Relaxed surfaces of Ti2SC (P63/mmc)

Miller indices refer to the conventional cell with roughly a = 3.2 Å, c = 11.2 Å. A slab's termination, or an adsorbate's site, needn't be the most stable one. Unless it was free, the lattice is the bulk crystal's, which may come from another functional.

A (0001) slab (4 C, 4 S and 8 Ti atoms), relaxed in RPBE:
16
Lattice="3.2266 0 0 0 5.5886 0 0 0 26.0385" pbc="T T F"
S 1.613 4.754 7.401
Ti 0 3.825 9.02
Ti 1.613 0.819 9.122
C 1.613 2.777 10.118
C 0 5.571 10.195
Ti 0 1.881 11.276
Ti 1.613 4.611 11.336
S 1.613 0.91 13.017
S 0 3.704 13.022
Ti 0 1.817 14.703
Ti 1.613 4.675 14.762
C 1.613 2.777 15.844
C 0 5.572 15.921
Ti 0 3.614 16.916
Ti 1.613 1.031 17.018
S 0 1.96 18.637

A (0001) slab with H added as an adsorbate (8 C, 1 H, 8 S and 16 Ti atoms), relaxed in RPBE with the first 18 atoms held:
33
Lattice="3.2266 5.5886 0 -3.2266 5.5886 0 0 0 26.0385" pbc="T T F"
S -1.613 4.754 6.151
S 1.613 4.754 6.151
Ti 0 3.825 7.77
Ti 0 9.414 7.77
Ti -1.613 6.408 7.872
Ti 1.613 6.408 7.872
C 0 5.571 8.945
C -1.613 8.366 8.868
C 1.613 8.366 8.868
C 0 11.16 8.945
Ti 0 1.881 10.026
Ti 0 7.469 10.026
Ti -1.613 4.611 10.086
Ti 1.613 4.611 10.086
S 0 3.704 11.772
S -1.613 6.499 11.767
S 1.613 6.499 11.767
S 0 9.293 11.772
Ti -0.015 1.826 13.465
Ti -1.613 4.644 13.531
Ti 1.613 4.666 13.467
Ti 0.015 7.414 13.465
C -0.003 5.569 14.64
C -1.613 8.361 14.583
C 1.613 8.364 14.623
C 0.003 11.158 14.64
Ti 0.074 3.646 15.716
Ti -0.074 9.235 15.716
Ti 1.613 6.532 15.793
Ti -1.613 6.61 15.771
H 1.613 4.611 16.623
S 0.01 1.904 17.378
S -0.01 7.493 17.378
